Relaxed structures from a DFT study of an ordered monolayer of the phosphonic acid C4H11O3P (R-PO(OH)2 → RPO3H* + ½ H2, R = butyl) on bare Cu(100)

They can include metastable forms, forms that only their symmetry keeps from distorting, and reference structures, such as a clean host or a free molecule. Many lattices were held, and may come from another functional. Learned potentials proposed many of the starting structures, and made any amorphous part.

A slab (8 C, 24 Cu, 20 H, 6 O and 2 P atoms), relaxed in rev-vdW-DF2 with the first 12 atoms held:
60
Lattice="5.035 0 0 0 7.5525 0 0 0 36" pbc="T T F"
Cu 1.259 1.259 1
Cu 3.776 1.259 1
Cu 1.259 3.776 1
Cu 3.776 3.776 1
Cu 1.259 6.294 1
Cu 3.776 6.294 1
Cu 0 0 2.78
Cu 2.518 0 2.78
Cu 0 2.518 2.78
Cu 2.518 2.518 2.78
Cu 0 5.035 2.78
Cu 2.518 5.035 2.78
Cu 1.277 1.274 4.619
Cu 3.774 1.273 4.632
Cu 1.23 3.776 4.634
Cu 3.771 3.776 4.636
Cu 1.276 6.279 4.619
Cu 3.774 6.279 4.632
Cu 0.057 0 6.344
Cu 2.494 2.5 6.439
Cu 2.493 5.053 6.438
Cu 2.602 -0.001 6.453
Cu 4.983 2.454 6.463
Cu 4.982 5.098 6.463
O 2.343 3.779 8.047
O 2.17 0 8.355
O 0.196 2.495 8.486
O 0.193 5.058 8.486
P 0.998 3.778 8.847
H 4.25 1.754 9.331
H 4.249 5.804 9.334
P 2.794 0.003 9.733
O 3.645 1.288 10.037
O 3.648 6.273 10.041
C 1.437 3.778 10.598
H 2.092 2.9 10.732
H 2.089 4.659 10.732
H 0.898 0.879 10.822
H 0.902 6.677 10.827
C 1.542 0.003 11.01
H 4.685 2.89 11.472
H 4.676 4.655 11.468
C 0.292 3.776 11.618
C 2.06 0.009 12.451
H 2.699 0.895 12.619
H 2.705 6.68 12.624
C 0.826 3.783 13.054
H 1.483 2.906 13.205
H 1.471 4.668 13.2
H 0.257 0.883 13.259
H 0.267 6.674 13.268
C 0.902 0.007 13.453
H 4.108 2.882 13.991
H 4.087 4.658 13.978
C 4.743 3.778 14.096
C 1.373 0.018 14.906
H 1.98 0.914 15.12
H 0.106 3.79 15.122
H 1.996 6.688 15.128
H 0.523 0.014 15.606

A slab (8 C, 24 Cu, 20 H, 6 O and 2 P atoms), relaxed in rev-vdW-DF2 with the first 12 atoms held:
60
Lattice="5.035 0 0 0 7.5525 0 0 0 36" pbc="T T F"
Cu 1.259 1.259 1
Cu 3.776 1.259 1
Cu 1.259 3.776 1
Cu 3.776 3.776 1
Cu 1.259 6.294 1
Cu 3.776 6.294 1
Cu 0 0 2.78
Cu 2.518 0 2.78
Cu 0 2.518 2.78
Cu 2.518 2.518 2.78
Cu 0 5.035 2.78
Cu 2.518 5.035 2.78
Cu 1.254 1.262 4.64
Cu 3.779 1.273 4.611
Cu 1.267 3.772 4.63
Cu 3.784 3.774 4.649
Cu 1.257 6.299 4.63
Cu 3.767 6.276 4.608
Cu 2.467 0.002 6.401
Cu 2.533 2.55 6.421
Cu 0.012 5.016 6.4
Cu 0.008 7.535 6.402
Cu 0.039 2.524 6.489
Cu 2.513 5.037 6.47
O 3.731 0.07 7.982
O 0.006 5.07 8.46
O 2.476 5.158 8.484
O 0.011 2.175 8.594
O 2.569 2.25 8.616
H 4.067 5.252 8.711
H 1.607 1.948 8.782
P 3.837 1.297 8.917
P 1.27 5.652 9.309
O 1.155 7.121 9.569
C 3.705 0.776 10.639
H 1.513 3.668 10.616
H 4.041 7.281 10.634
H 2.626 0.761 10.861
C 1.222 4.704 10.856
H 0.167 4.672 11.188
H 0.526 1.571 11.43
H 3.148 5.364 11.612
C 4.49 1.549 11.697
H 4.15 2.6 11.746
C 2.1 5.297 11.96
H 1.782 6.337 12.159
H 4.654 7.374 12.97
C 4.305 0.868 13.057
H 2.401 3.457 13.052
H 3.223 0.804 13.281
C 2.048 4.485 13.254
H 0.995 4.383 13.571
H 1.08 1.596 14.038
H 3.924 5.22 14.096
C 5.028 1.552 14.215
H 4.673 2.586 14.354
C 2.866 5.104 14.386
H 2.486 6.106 14.647
H 4.863 1.012 15.16
H 2.833 4.484 15.296

A slab (8 C, 24 Cu, 20 H, 6 O and 2 P atoms), relaxed in rev-vdW-DF2 with the first 12 atoms held:
60
Lattice="5.035 0 0 0 7.5525 0 0 0 36" pbc="T T F"
Cu 1.259 1.259 1
Cu 3.776 1.259 1
Cu 1.259 3.776 1
Cu 3.776 3.776 1
Cu 1.259 6.294 1
Cu 3.776 6.294 1
Cu 0 0 2.78
Cu 2.518 0 2.78
Cu 0 2.518 2.78
Cu 2.518 2.518 2.78
Cu 0 5.035 2.78
Cu 2.518 5.035 2.78
Cu 3.758 1.237 4.645
Cu 1.286 3.78 4.607
Cu 3.781 3.78 4.612
Cu 1.236 6.312 4.627
Cu 3.782 6.312 4.634
Cu 1.255 1.232 4.653
Cu 0.032 2.592 6.321
Cu 2.557 4.939 6.369
Cu 0.019 5.115 6.437
Cu 4.959 0.075 6.549
Cu 2.529 2.433 6.491
Cu 2.434 7.487 6.489
O 2.472 6.079 8.057
O 0.061 2.752 8.318
O 4.662 0.31 8.574
O 2.697 1.982 8.589
H 0.02 3.848 8.573
O 0.19 5.111 8.617
P 4.155 1.671 9.005
H 2.318 3.297 9.223
P 1.604 5.464 9.163
O 2.249 4.168 9.786
H 1.212 7.516 10.256
C 1.549 6.53 10.6
H 4.504 3.204 10.716
C 4.397 2.104 10.756
H 2.602 6.62 10.92
H 0.351 1.715 11.05
H 2.331 1.91 11.386
H 4.659 5.934 11.396
C 0.679 5.962 11.729
C 3.339 1.77 11.809
H 0.971 4.913 11.923
H 3.414 0.713 12.117
H 3.323 3.726 12.701
H 0.498 0.252 12.862
C 3.505 2.685 13.027
C 0.8 6.755 13.031
H 1.863 6.795 13.33
H 4.558 2.654 13.364
H 1.529 2.383 13.901
H 3.943 6.089 13.895
C 2.589 2.337 14.198
C 5.011 6.151 14.167
H 0.315 5.128 14.401
H 2.786 1.318 14.571
H 2.732 3.035 15.038
H 0.053 6.751 15.087

A slab (8 C, 24 Cu, 20 H, 6 O and 2 P atoms), relaxed in rev-vdW-DF2 with the first 12 atoms held:
60
Lattice="2.5175 7.5525 0 -5.035 0 0 0 0 36" pbc="T T F"
Cu -3.776 1.259 1
Cu -1.259 1.259 1
Cu -1.259 3.776 1
Cu 1.259 3.776 1
Cu -1.259 6.294 1
Cu 1.259 6.294 1
Cu -2.518 0 2.78
Cu 0 0 2.78
Cu -2.518 2.518 2.78
Cu 0 2.518 2.78
Cu -2.517 5.035 2.78
Cu 0 5.035 2.78
Cu -1.281 1.248 4.647
Cu -1.276 3.774 4.641
Cu 1.252 3.771 4.622
Cu -1.212 6.306 4.629
Cu 1.275 6.303 4.626
Cu -3.796 1.25 4.66
Cu -4.986 0.021 6.446
Cu -2.618 2.562 6.449
Cu -2.457 5.036 6.413
Cu 0.027 4.966 6.395
Cu -2.498 0.063 6.502
Cu -0.112 2.47 6.475
O -2.478 6.312 8.06
O 0.429 4.991 8.346
O 0.331 7.528 8.485
O -2.801 2.579 8.577
P 1.18 6.297 8.79
O -0.304 2.153 8.871
H -3.774 2.442 8.879
H -0.623 4.681 9.133
P -1.537 2.746 9.534
O -1.37 4.268 9.805
C 1.365 6.1 10.582
H 1.386 5.013 10.768
H -1.559 6.277 10.882
H -4.918 0.266 11.027
H 0.419 6.473 11.013
H -2.093 1.036 11.15
C -1.985 2.13 11.174
C -2.472 6.745 11.273
H -2.991 2.552 11.37
H -0.766 3.684 12.056
H -0.046 2.071 12.16
C -0.999 2.622 12.25
C -2.571 6.533 12.787
H -2.74 5.455 12.982
H 1.568 7.051 13.168
H -0.453 6.431 13.269
H -3.658 0.516 13.359
C -1.346 7.005 13.56
C -1.527 2.497 13.681
H -2.501 3.017 13.748
H -1.723 1.439 13.924
H -0.349 4.147 14.49
H -1.478 6.89 14.649
H 0.4 2.547 14.704
C -0.56 3.087 14.708
H -0.97 3.029 15.728

A slab (8 C, 28 Cu, 20 H, 6 O and 2 P atoms), relaxed in rev-vdW-DF2 with the first 14 atoms held:
64
Lattice="-7.5525 2.5175 0 -2.5175 -5.035 0 0 0 36" pbc="T T F"
Cu -3.776 -3.776 1
Cu -8.811 -1.259 1
Cu -6.294 -1.259 1
Cu -3.776 -1.259 1
Cu -1.259 -1.259 1
Cu -6.294 1.259 1
Cu -3.776 1.259 1
Cu -7.553 -2.517 2.78
Cu -5.035 -2.518 2.78
Cu -2.518 -2.518 2.78
Cu -7.553 0 2.78
Cu -5.035 0 2.78
Cu -2.518 0 2.78
Cu 0 0 2.78
Cu -3.77 -3.764 4.615
Cu -1.277 -1.27 4.645
Cu -8.793 -1.244 4.636
Cu -6.302 1.24 4.616
Cu -3.775 1.253 4.625
Cu -6.286 -1.26 4.665
Cu -3.779 -1.246 4.663
Cu -7.552 2.517 6.335
Cu -7.581 -2.494 6.423
Cu -5.025 -2.511 6.427
Cu -2.534 -2.535 6.476
Cu -7.54 0.011 6.495
Cu -5.034 -0.025 6.468
Cu -2.487 -0.011 6.462
O -5.039 1.362 8.102
O -5.019 -4.023 8.293
O -2.559 -2.26 8.44
O -7.582 -0.272 8.519
P -6.316 -3.586 9.023
H -6.721 -1.372 9.123
H -1.468 -0.028 9.174
P -1.27 -2.223 9.254
O -6.148 -2.114 9.568
O -0.965 -0.719 9.711
H -4.204 -0.619 10.063
H -9.121 -1.716 10.392
C -4.028 0.397 10.46
C -9.013 -0.678 10.756
H -6.1 0.936 10.823
H -3.566 -2.748 11.003
H -3.064 0.371 11
H -8.068 -0.632 11.324
C -5.162 0.828 11.397
C -2.662 -2.829 11.634
H -7.452 -3.209 11.816
H -2.506 -1.834 12.09
H -5.657 -1.149 12.104
H -3.045 -4.856 12.241
C -5.356 -0.177 12.536
C -2.893 -3.876 12.727
H -5.012 -3.452 13.049
H -4.382 -0.352 13.03
H -7.362 0.467 13.131
H -9.528 -1.456 13.338
C -4.082 -3.555 13.633
C -6.373 0.279 13.581
H -6.051 1.216 14.063
H -3.929 -2.608 14.176
H -4.24 -4.348 14.381
H -6.503 -0.478 14.371

A slab (8 C, 28 Cu, 20 H, 6 O and 2 P atoms), relaxed in rev-vdW-DF2 with the first 14 atoms held:
64
Lattice="-7.5525 2.5175 0 -2.5175 -5.035 0 0 0 36" pbc="T T F"
Cu -3.776 -3.776 1
Cu -8.811 -1.259 1
Cu -6.294 -1.259 1
Cu -3.776 -1.259 1
Cu -1.259 -1.259 1
Cu -6.294 1.259 1
Cu -3.776 1.259 1
Cu -7.553 -2.517 2.78
Cu -5.035 -2.518 2.78
Cu -2.518 -2.518 2.78
Cu -7.553 0 2.78
Cu -5.035 0 2.78
Cu -2.518 0 2.78
Cu 0 0 2.78
Cu -6.304 -3.762 4.614
Cu -3.76 -3.77 4.642
Cu -3.778 -1.267 4.629
Cu -1.244 -1.266 4.646
Cu -6.286 -1.249 4.65
Cu -8.823 -1.268 4.661
Cu -6.307 1.247 4.658
Cu -7.612 -2.541 6.401
Cu -5.032 -2.499 6.432
Cu -2.52 0.018 6.355
Cu -2.494 -2.509 6.45
Cu -7.488 -0.04 6.462
Cu -4.989 0.004 6.489
Cu -0.043 0.012 6.539
O -5.103 -2.624 8.414
O -3.928 0.175 8.411
O -7.551 -0.151 8.547
O -0.581 -0.143 8.527
O -2.406 -1.967 8.63
O -7.642 -2.695 8.718
H -3.084 -1.206 8.679
H -7.613 -1.663 8.787
P -6.243 -3.443 8.99
P -0.903 -1.531 9.049
C -6.045 -3.53 10.798
H -3.869 -3.616 10.851
C -0.928 -1.591 10.853
H -4.534 -1.997 11.015
H -8.836 -0.088 11.111
H -6.37 0.53 11.114
H -3.721 0.461 11.103
H -6.855 -2.925 11.24
H -1.703 -0.886 11.203
C -4.688 -3.046 11.327
H -6.806 2.238 11.256
C -7.136 1.216 11.523
C -4.626 -3.158 12.853
C -7.213 1.064 13.045
H -2.459 -3.314 13.06
H -4.828 -4.205 13.15
H -3.083 -1.655 13.196
H -5.447 -2.561 13.292
H -7.533 0.033 13.288
C -3.294 -2.708 13.448
H -0.455 -0.792 13.437
H -5.097 0.682 13.424
H -8.074 -2.638 13.537
C -5.895 1.369 13.752
H -3.29 -2.796 14.545
H -5.991 1.273 14.845

A slab (8 C, 28 Cu, 20 H, 6 O and 2 P atoms), relaxed in rev-vdW-DF2 with the first 14 atoms held:
64
Lattice="-7.5525 2.5175 0 -2.5175 -5.035 0 0 0 36" pbc="T T F"
Cu -3.776 -3.776 1
Cu -8.811 -1.259 1
Cu -6.294 -1.259 1
Cu -3.776 -1.259 1
Cu -1.259 -1.259 1
Cu -6.294 1.259 1
Cu -3.776 1.259 1
Cu -7.553 -2.517 2.78
Cu -5.035 -2.518 2.78
Cu -2.518 -2.518 2.78
Cu -7.553 0 2.78
Cu -5.035 0 2.78
Cu -2.518 0 2.78
Cu 0 0 2.78
Cu -6.304 -3.763 4.614
Cu -3.758 -3.769 4.641
Cu -3.779 -1.267 4.629
Cu -1.242 -1.267 4.645
Cu -8.822 -1.268 4.662
Cu -6.285 -1.249 4.651
Cu -6.306 1.247 4.659
Cu -7.611 -2.541 6.403
Cu -5.033 -2.502 6.433
Cu -2.495 -2.508 6.45
Cu -2.518 0.018 6.352
Cu -7.486 -0.039 6.464
Cu -4.985 0.003 6.494
Cu -0.043 0.013 6.54
O -5.107 -2.638 8.413
O -3.948 0.171 8.43
O -0.584 -0.139 8.525
O -2.41 -1.96 8.628
O -7.555 -0.145 8.552
O -7.647 -2.689 8.712
H -3.09 -1.2 8.681
H -7.617 -1.657 8.785
P -6.254 -3.443 8.995
P -0.908 -1.525 9.05
C -6.061 -3.506 10.805
H -3.886 -3.574 10.892
C -0.939 -1.578 10.854
H -4.564 -1.954 10.99
H -1.298 -2.591 11.115
H -6.384 0.539 11.127
H -3.724 0.486 11.124
H -6.883 -2.908 11.235
H -1.714 -0.87 11.199
C -4.716 -2.994 11.336
H -6.817 2.248 11.263
C -7.15 1.227 11.531
C -4.673 -3.053 12.866
H -2.51 -3.205 13.103
C -7.236 1.08 13.053
H -4.88 -4.089 13.197
H -3.132 -1.542 13.178
H -5.499 -2.44 13.273
H -7.563 0.052 13.297
H -0.475 -0.769 13.438
H -5.125 0.683 13.447
H -8.089 -2.633 13.547
C -3.348 -2.585 13.461
C -5.919 1.378 13.767
H -3.356 -2.639 14.561
H -6.024 1.29 14.859

A slab (4 C, 16 Cu, 10 H, 3 O and 1 P atoms), relaxed in rev-vdW-DF2 with the first 8 atoms held:
34
Lattice="2.5175 5.035 0 -5.035 0 0 0 0 36" pbc="T T F"
Cu -3.776 1.259 1
Cu -1.259 1.259 1
Cu -1.259 3.776 1
Cu 1.259 3.776 1
Cu -2.518 0 2.78
Cu 0 0 2.78
Cu -2.518 2.518 2.78
Cu 0 2.518 2.78
Cu -3.794 1.249 4.63
Cu 1.271 3.778 4.618
Cu -1.236 1.276 4.665
Cu -1.275 3.773 4.659
Cu -2.453 0.016 6.346
Cu -2.564 2.473 6.446
Cu -4.952 0.008 6.548
Cu -0.093 2.55 6.466
O 1.088 2.655 8.108
O -2.322 4.588 8.629
P 1.493 3.777 9.089
H -0.666 4.572 9.079
O 0.289 4.801 9.317
H -2.464 2.178 10.433
H 0.044 1.744 10.489
C -3.208 2.963 10.662
C 0.561 2.34 11.265
H -2.742 3.684 11.355
H -0.134 3.147 11.565
H -3.568 0.587 12.141
H -1.084 0.44 12.429
C -4.182 1.446 12.472
C -0.426 0.955 13.148
H -3.565 2.001 13.203
H -0.999 1.8 13.563
H -0.212 0.258 13.973

A slab (4 C, 16 Cu, 10 H, 3 O and 1 P atoms), relaxed in rev-vdW-DF2 with the first 8 atoms held:
34
Lattice="5.035 0 0 0 5.035 0 0 0 36" pbc="T T F"
Cu 1.259 1.259 1
Cu 3.776 1.259 1
Cu 1.259 3.776 1
Cu 3.776 3.776 1
Cu 0 0 2.78
Cu 2.518 0 2.78
Cu 0 2.518 2.78
Cu 2.518 2.518 2.78
Cu 1.255 1.248 4.63
Cu 3.783 1.248 4.617
Cu 1.266 3.786 4.648
Cu 3.767 3.792 4.662
Cu 4.996 2.461 6.361
Cu 2.578 0.048 6.45
Cu 2.488 2.606 6.456
Cu 0.035 4.946 6.532
O 2.428 1.427 8.113
O 0.438 4.915 8.643
H 0.505 3.307 8.995
P 1.249 1.115 9.057
O 0.235 2.338 9.132
H 3.234 2.611 10.495
H 2.725 0.103 10.586
C 1.951 0.884 10.702
C 2.568 2.172 11.26
H 1.169 0.485 11.374
H 1.765 2.905 11.456
H 4.158 1.188 12.334
H 4.661 3.671 12.313
C 3.37 1.936 12.54
C 4.005 3.217 13.075
H 2.716 1.489 13.312
H 3.237 3.963 13.337
H 4.612 3.029 13.975

A slab (4 C, 16 Cu, 10 H, 3 O and 1 P atoms), relaxed in rev-vdW-DF2 with the first 8 atoms held:
34
Lattice="2.5175 5.035 0 -5.035 0 0 0 0 36" pbc="T T F"
Cu -3.776 1.259 1
Cu -1.259 1.259 1
Cu -1.259 3.776 1
Cu 1.259 3.776 1
Cu -2.518 0 2.78
Cu 0 0 2.78
Cu -2.518 2.518 2.78
Cu 0 2.518 2.78
Cu -3.785 1.26 4.634
Cu -1.279 3.77 4.646
Cu -1.248 1.258 4.655
Cu 1.28 3.779 4.658
Cu -0.02 2.564 6.412
Cu 0.019 5.025 6.38
Cu -2.539 2.491 6.482
Cu -2.51 5.023 6.525
O -4.512 0.099 8.49
O -2.67 1.951 8.48
H -1.029 2.309 8.829
O -0.058 2.584 8.766
P -3.998 1.421 9.045
H -1.983 0.155 10.67
C -3.813 1.326 10.838
H -3.408 2.305 11.149
H -0.883 4.254 11.128
C -2.894 0.186 11.298
H 0.219 1.231 11.291
H 1.827 4.152 12.689
C -2.502 0.332 12.772
H -1.976 1.296 12.91
H 0.373 3.255 13.184
C 0.894 4.223 13.275
H -3.418 0.397 13.389
H 1.171 4.356 14.332
